Relaxed point defects in Sr21B6N20 (P1)

Each is one defect in a periodic cell, named by the atoms that it adds and removes. Nearby atoms may have rearranged, and its site needn't be the most stable one. Unless it was free, the lattice is the bulk crystal's, which may come from another functional.

One N vacancy (B12N39Sr42, net moment 1 μB), relaxed in r2SCAN:
93
Lattice="-5.1152 8.5538 -0.0076 1.7063 -2.3808 -11.7457 -22.2253 8.5185 -0.0073" pbc="T T T"
Sr -11.991 6.055 -11.734
Sr -3.419 6.115 -11.743
Sr -0.708 0.112 -11.413
Sr -14.64 8.696 -11.366
N -3.398 3.315 -11.188
N -11.978 3.375 -11.204
B -3.44 1.995 -10.909
N -6.028 6.239 -10.905
N -14.511 6.347 -10.918
B -17.102 10.61 -10.918
N -3.483 0.678 -10.628
N -17.092 9.297 -10.626
Sr -19.651 12.541 -10.397
Sr -5.938 3.951 -10.348
Sr -17.135 6.463 -10.08
Sr -8.515 6.505 -10.094
Sr -19.727 8.963 -9.855
Sr -11.089 9.015 -9.641
N -8.549 3.697 -9.517
N -22.18 12.238 -9.523
B -8.555 2.375 -9.244
N -19.654 6.585 -9.182
N -11.123 6.66 -9.25
B -22.215 10.918 -9.234
N -13.678 9.608 -8.975
N -22.253 9.604 -8.941
Sr -11.103 4.32 -8.739
Sr -2.537 4.295 -8.738
Sr -13.686 6.852 -8.403
Sr -5.104 6.854 -8.396
Sr -2.553 0.793 -8.049
Sr -16.28 9.35 -8.035
N -18.788 12.621 -7.852
N -5.116 4.041 -7.808
N -16.231 7.001 -7.563
B -18.8 11.299 -7.562
B -5.128 2.72 -7.54
N -7.697 7.002 -7.55
N -5.147 1.396 -7.281
N -18.808 9.985 -7.269
Sr -7.675 4.666 -7.084
Sr -21.364 13.208 -7.089
Sr -18.827 7.193 -6.756
Sr -10.243 7.185 -6.722
Sr -21.382 9.69 -6.36
Sr -12.824 9.698 -6.363
N -10.254 4.402 -6.153
N -23.908 12.935 -6.145
N 0.851 -1.187 -5.874
B -10.264 3.079 -5.888
B -1.707 3.088 -5.882
N -12.814 7.356 -5.887
N -1.735 1.765 -5.633
N -15.385 10.313 -5.62
Sr -12.831 5.012 -5.417
Sr -4.253 5.023 -5.415
Sr -15.406 7.512 -5.054
Sr -6.809 7.552 -5.022
Sr -4.256 1.494 -4.695
Sr -17.981 10.058 -4.684
N -6.832 4.73 -4.472
N -20.501 13.299 -4.473
B -6.84 3.41 -4.191
N -17.944 7.701 -4.22
N -9.4 7.691 -4.191
B -20.51 11.972 -4.212
N -20.513 10.65 -3.956
N -6.848 2.088 -3.915
Sr -9.41 5.34 -3.805
Sr -23.08 13.892 -3.787
Sr -20.505 7.855 -3.358
Sr -11.946 7.877 -3.364
Sr -14.541 10.377 -3.093
Sr -23.021 10.388 -2.864
N -11.95 5.116 -2.798
N -3.368 5.077 -2.808
B -3.402 3.755 -2.536
N -6.004 7.951 -2.545
N -14.51 8.054 -2.523
B -17.053 12.345 -2.533
N -3.456 2.437 -2.264
N -17.043 11.026 -2.264
Sr -5.881 5.645 -2.075
Sr -14.496 5.685 -2.091
Sr -17.127 8.333 -1.706
Sr -8.495 8.305 -1.707
Sr -5.909 2.161 -1.328
Sr -19.85 10.725 -1.269
N -11.118 8.364 -0.853
N -19.615 8.289 -0.849
N -22.25 10.933 -0.499
Sr -24.793 14.521 -0.356
Sr -11.157 6.03 -0.345
